Relaxed structures: Bi2Te2Se on PtSSe

In the stack, the two sheets are strained by up to about 3% to share a cell.

The stack (Bi6Pt4S4Se7Te6), relaxed in r2SCAN+rVV10:
27
Lattice="7.3204 0 0 -3.6602 6.3396 0 0 0 27.3663" pbc="T T F"
S 0.008 2.11 7.032
S 3.661 2.113 7.031
S -1.835 5.279 7.031
S 1.826 5.289 7.032
Pt 0 0 8.23
Pt 3.657 0 8.231
Pt -1.826 3.167 8.229
Pt 1.831 3.172 8.229
Se 1.823 1.065 9.547
Se 3.673 4.223 9.541
Se 5.483 1.049 9.551
Se 0.001 4.229 9.558
Te 2.762 0.157 13.068
Te -0.903 2.293 13.062
Te 2.731 4.399 13.078
Bi 0.31 0.173 14.86
Bi 3.972 2.281 14.858
Bi 0.308 4.396 14.864
Se 5.194 0.175 16.736
Se 1.535 2.276 16.741
Se -2.139 4.398 16.741
Bi 2.75 0.171 18.624
Bi -0.911 2.284 18.626
Bi 2.751 4.395 18.625
Te 0.31 0.17 20.408
Te 3.97 2.284 20.41
Te 0.31 4.396 20.41
